Relaxed crystal structures

Cs6WO6 (R-3), relaxed in r2SCAN:
{"group": "R-3", "cell": {"a": 10.433, "c": 9.697}, "sites": [["Cs", "18f", 0.0509, 0.245, 0.6753], ["W", "3a", 0, 0, 0], ["O", "18f", 0.0295, 0.1659, 0.1163]]}

Cs3Tl3WO6 (R3), relaxed in r2SCAN:
{"group": "R3", "cell": {"a": 10.117, "c": 9.529}, "sites": [["Cs", "9b", 0.0443, 0.2398, 0.675], ["Tl", "9b", -0.0438, -0.2276, 0.3232], ["W", "3a", 0, 0, 0.0271], ["O", "9b", 0.0118, 0.1634, 0.1594], ["O", "9b", -0.0006, -0.1568, -0.0779]]}

Cs2Na4WO6 (P-3m1), relaxed in r2SCAN:
{"group": "P-3m1", "cell": {"a": 6.379, "c": 5.934}, "sites": [["Cs", "2d", "1/3", "2/3", 0.0339], ["Na", "1a", 0, 0, 0], ["Na", "3f", 0.5, 0, 0.5], ["W", "1b", 0, 0, 0.5], ["O", "6i", 0.1437, 0.8563, 0.6901]]}

Cs2K4WO6 (P-3m1), relaxed in r2SCAN:
{"group": "P-3m1", "cell": {"a": 6.967, "c": 6.542}, "sites": [["Cs", "2d", "1/3", "2/3", 0.0447], ["K", "1a", 0, 0, 0], ["K", "3f", 0.5, 0, 0.5], ["W", "1b", 0, 0, 0.5], ["O", "6i", 0.132, 0.868, 0.3251]]}

Cs4WO5 (C2), relaxed in r2SCAN:
{"group": "I2", "cell": {"a": 9.132, "b": 6.254, "c": 8.302, "beta": 93.29}, "sites": [["W", "2a", 0, 0.1, 0], ["O", "2a", 0, 0.3919, 0], ["O", "4c", 0.0705, 0.0975, 0.2231], ["O", "4c", 0.1708, -0.0338, -0.0557], ["Cs", "4c", -0.1955, 0.0522, 0.3997], ["Cs", "4c", 0.388, 0.0815, 0.2105]]}
